Relaxed surfaces of SrCu2Si2 (I4/mmm)

Miller indices refer to the conventional cell with roughly a = 4.2 Å, c = 9.9 Å. A slab's termination, or an adsorbate's site, needn't be the most stable one. Unless it was free, the lattice is the bulk crystal's, which may come from another functional.

A (103) slab (8 Cu, 8 Si and 4 Sr atoms), relaxed in r2SCAN:
20
Lattice="4.1773 0 0 -2.0887 7.9803 0 0 0 24.4541" pbc="T T F"
Cu 2.093 1.449 8.065
Sr 2.091 4.772 8.199
Si 0.005 7.126 8.258
Si 0.004 2.393 8.568
Cu 0.005 0.035 8.836
Cu 0 6.114 10.397
Si 0.001 3.762 10.566
Sr 2.09 1.414 10.959
Si 2.089 7 11.213
Cu 2.09 4.58 11.534
Cu -0.001 2.961 12.92
Si 0 0.542 13.242
Sr -0.002 6.127 13.495
Si 2.087 3.779 13.888
Cu 2.089 1.427 14.057
Cu 2.083 7.507 15.618
Si 2.084 5.148 15.886
Si 2.083 0.415 16.196
Sr -0.002 2.769 16.256
Cu -0.004 6.092 16.389

A (103) slab with H added as an adsorbate (16 Cu, 1 H, 16 Si and 8 Sr atoms), relaxed in r2SCAN with the first 20 atoms held:
41
Lattice="2.0887 7.9803 0 -8.3546 0 0 0 0 24.4541" pbc="T T F"
Cu -6.262 1.449 6.815
Cu -2.084 1.449 6.815
Sr -6.264 4.772 6.949
Sr -2.087 4.772 6.949
Si -4.172 7.126 7.008
Si 0.005 7.126 7.008
Si -4.173 2.393 7.318
Si 0.004 2.393 7.318
Cu -4.172 0.035 7.586
Cu 0.005 0.035 7.586
Cu -4.178 6.114 9.147
Cu 0 6.114 9.147
Si -4.176 3.762 9.316
Si 0.001 3.762 9.316
Sr -6.264 1.414 9.709
Sr -2.087 1.414 9.709
Si -6.266 7 9.963
Si -2.089 7 9.963
Cu -6.265 4.58 10.284
Cu -2.088 4.58 10.284
Cu -4.17 2.956 11.667
Cu 0.002 2.956 11.677
Si -4.168 0.54 11.953
Si 0.003 0.543 11.96
Sr -4.174 6.12 12.249
Sr 0.001 6.111 12.251
Si -6.259 3.757 12.642
Si -2.086 3.75 12.652
Cu -6.261 1.408 12.802
Cu -2.084 1.399 12.832
Cu -6.267 7.526 14.365
Cu -2.08 7.529 14.365
Si -6.26 5.157 14.618
Si -2.083 5.158 14.622
Si -6.262 0.416 14.939
Si -2.084 0.44 14.967
Sr -4.173 2.783 15.01
Sr 0.004 2.787 15.013
Cu -4.171 6.099 15.144
Cu 0.004 6.109 15.169
H -2.083 1.473 16.146

A (103) slab with H added as an adsorbate (16 Cu, 1 H, 16 Si and 8 Sr atoms), relaxed in r2SCAN with the first 20 atoms held:
41
Lattice="2.0887 7.9803 0 -8.3546 0 0 0 0 24.4541" pbc="T T F"
Cu -6.262 1.449 6.815
Cu -2.084 1.449 6.815
Sr -6.264 4.772 6.949
Sr -2.087 4.772 6.949
Si -4.172 7.126 7.008
Si 0.005 7.126 7.008
Si -4.173 2.393 7.318
Si 0.004 2.393 7.318
Cu -4.172 0.035 7.586
Cu 0.005 0.035 7.586
Cu -4.178 6.114 9.147
Cu 0 6.114 9.147
Si -4.176 3.762 9.316
Si 0.001 3.762 9.316
Sr -6.264 1.414 9.709
Sr -2.087 1.414 9.709
Si -6.266 7 9.963
Si -2.089 7 9.963
Cu -6.265 4.58 10.284
Cu -2.088 4.58 10.284
Cu -4.157 2.945 11.66
Cu -0.011 2.943 11.67
Si -4.175 0.533 11.966
Si 0.006 0.526 12.02
Sr -4.177 6.121 12.254
Sr 0.005 6.116 12.252
Si -6.261 3.74 12.601
Si -2.085 3.786 12.624
Cu -6.25 1.412 12.788
Cu -2.099 1.437 12.777
Cu -2.088 7.518 14.384
Si -6.257 5.107 14.619
Si -2.085 5.146 14.624
Cu -6.255 7.471 14.572
Si -2.086 0.425 14.92
Si -6.254 0.438 14.957
Sr -4.163 2.773 14.973
Sr -0.005 2.758 14.965
Cu -4.15 6.109 15.1
Cu -0.017 6.101 15.091
H -6.265 4.001 15.73

A (112) slab (8 Cu, 8 Si and 4 Sr atoms), relaxed in r2SCAN:
20
Lattice="5.7574 0 0 0 5.9076 0 0 0 24.2691" pbc="T T F"
Si 3.127 0 7.752
Sr 4.232 2.954 8.134
Cu 1.363 1.252 8.628
Cu 1.363 4.656 8.628
Si 5.126 0 8.947
Si 1.697 2.954 10.178
Cu 5.623 1.474 10.803
Cu 5.623 4.434 10.803
Sr 2.781 0 11.015
Si 3.83 2.954 11.483
Si 0.108 0 12.786
Sr 1.157 2.954 13.254
Cu 4.072 1.48 13.467
Cu 4.072 4.428 13.467
Si 2.241 0 14.091
Si 4.569 2.954 15.323
Cu 2.575 1.702 15.641
Cu 2.575 4.205 15.641
Sr 5.463 0 16.135
Si 0.811 2.954 16.517

A (112) slab with H added as an adsorbate (16 Cu, 1 H, 16 Si and 8 Sr atoms), relaxed in r2SCAN with the first 20 atoms held:
41
Lattice="5.7574 5.9076 0 -5.7574 5.9076 0 0 0 24.2691" pbc="T T F"
Si -2.631 5.908 6.502
Si 3.127 5.908 6.502
Sr -1.525 2.954 6.884
Sr -1.525 8.861 6.884
Cu -4.394 4.656 7.378
Cu 1.363 4.656 7.378
Cu -4.394 7.159 7.378
Cu 1.363 7.159 7.378
Si -0.631 5.908 7.697
Si 5.126 5.908 7.697
Si 1.697 2.954 8.928
Si 1.697 8.861 8.928
Cu -0.135 1.474 9.553
Cu -0.135 4.434 9.553
Cu -0.135 7.382 9.553
Cu -0.135 10.341 9.553
Sr -2.977 5.908 9.765
Sr 2.781 5.908 9.765
Si -1.928 2.954 10.233
Si -1.928 8.861 10.233
Si -5.657 5.909 11.542
Si 0.102 5.904 11.542
Sr 1.161 2.953 12.021
Sr 1.157 8.861 12.04
Cu -1.694 4.423 12.227
Cu 4.088 4.394 12.218
Cu -1.67 7.417 12.215
Cu 4.065 7.393 12.224
Si -3.506 5.932 12.841
Si 2.252 5.881 12.841
Si -1.193 2.956 14.078
Si -1.261 8.86 14.093
Cu -3.173 4.222 14.387
Cu 2.537 4.212 14.44
Cu -3.219 7.6 14.442
Cu 2.584 7.597 14.376
Sr -0.318 5.895 14.853
Sr 5.434 5.923 14.85
Si 0.82 8.864 15.246
Si 0.773 2.953 15.325
H 0.578 8.798 16.732

A (112) slab with H added as an adsorbate (16 Cu, 1 H, 16 Si and 8 Sr atoms), relaxed in r2SCAN with the first 20 atoms held:
41
Lattice="5.7574 5.9076 0 -5.7574 5.9076 0 0 0 24.2691" pbc="T T F"
Si -2.631 5.908 6.502
Si 3.127 5.908 6.502
Sr -1.525 2.954 6.884
Sr -1.525 8.861 6.884
Cu -4.394 4.656 7.378
Cu 1.363 4.656 7.378
Cu -4.394 7.159 7.378
Cu 1.363 7.159 7.378
Si -0.631 5.908 7.697
Si 5.126 5.908 7.697
Si 1.697 2.954 8.928
Si 1.697 8.861 8.928
Cu -0.135 1.474 9.553
Cu -0.135 4.434 9.553
Cu -0.135 7.382 9.553
Cu -0.135 10.341 9.553
Sr -2.977 5.908 9.765
Sr 2.781 5.908 9.765
Si -1.928 2.954 10.233
Si -1.928 8.861 10.233
Si -5.682 5.908 11.496
Si 0.119 5.908 11.551
Sr 1.157 2.94 12.034
Sr 1.157 8.875 12.034
Cu 4.056 4.41 12.225
Cu -1.71 4.456 12.219
Cu -1.71 7.359 12.219
Cu 4.056 7.405 12.225
Si -3.599 5.908 12.728
Si 2.245 5.908 12.887
Si -1.217 3.035 14.101
Si -1.217 8.781 14.101
Cu 2.589 4.109 14.383
Cu 2.589 7.706 14.383
Cu -3.145 4.463 14.564
Cu -3.145 7.353 14.564
Sr 5.382 5.908 14.866
Sr -0.205 5.908 14.979
Si 0.819 2.876 15.21
Si 0.819 8.939 15.21
H -2.687 5.908 15.403
